Relaxed crystal structures

NaVO2F2 (P21), relaxed in PBE:
{"group": "P2_1", "cell": {"a": 6.547, "b": 3.542, "c": 7.366, "beta": 108.14}, "sites": [["Na", "2a", 0.1374, 0, 0.2153], ["V", "2a", 0.3557, 0.0447, 0.7771], ["O", "2a", 0.2178, 0.0509, 0.5564], ["O", "2a", 0.3978, 0.5119, 0.8518], ["F", "2a", 0.1198, 0.9981, 0.8805], ["F", "2a", 0.3685, 0.4979, 0.2456]]}

Li4VO4F (Cc), relaxed in PBE:
{"group": "Cc", "cell": {"a": 10.423, "b": 5.475, "c": 8.071, "beta": 110.58}, "sites": [["V", "4a", 0, 0.1706, 0], ["Li", "4a", 0.2041, 0.1575, 0.3934], ["Li", "4a", 0.4068, 0.1692, 0.8003], ["Li", "4a", 0.6059, 0.1711, 0.1997], ["Li", "4a", 0.8045, 0.1681, 0.5959], ["O", "4a", 0.8597, 0.1709, 0.0667], ["O", "4a", 0.0464, 0.8723, 0.9806], ["O", "4a", 0.1332, 0.3226, 0.157], ["O", "4a", 0.9545, 0.3181, 0.7986], ["F", "4a", 0.2537, 0.1726, 0.8737]]}

Na4VO4F (Cc), relaxed in PBE:
{"group": "Cc", "cell": {"a": 11.613, "b": 6.252, "c": 9.093, "beta": 109.86}, "sites": [["V", "4a", 0, 0.1764, 0], ["Na", "4a", 0.2112, 0.146, 0.3847], ["Na", "4a", 0.4287, 0.1778, 0.8006], ["Na", "4a", 0.6027, 0.1829, 0.1952], ["Na", "4a", 0.8056, 0.1633, 0.601], ["O", "4a", 0.8724, 0.167, 0.0563], ["O", "4a", 0.0504, 0.9194, 0.9851], ["O", "4a", 0.1132, 0.3187, 0.1421], ["O", "4a", 0.959, 0.3059, 0.8213], ["F", "4a", 0.2659, 0.1858, 0.871]]}

Na4VO4F (P21), relaxed in PBE:
{"group": "P2_1", "cell": {"a": 6.2, "b": 5.583, "c": 9.508, "beta": 108.58}, "sites": [["V", "2a", 0.0771, 0, 0.7986], ["Na", "2a", 0.2415, -0.0107, 0.1857], ["Na", "2a", 0.4806, -0.0063, 0.6104], ["Na", "2a", 0.6734, -0.0115, -0.0007], ["Na", "2a", 0.8688, -0.012, 0.4054], ["O", "2a", 0.0794, 0.308, 0.7971], ["O", "2a", 0.8136, 0.9038, 0.8031], ["O", "2a", 0.29, 0.9021, 0.9554], ["O", "2a", 0.1272, 0.8993, 0.6393], ["F", "2a", 0.4841, 0.3983, 0.6071]]}
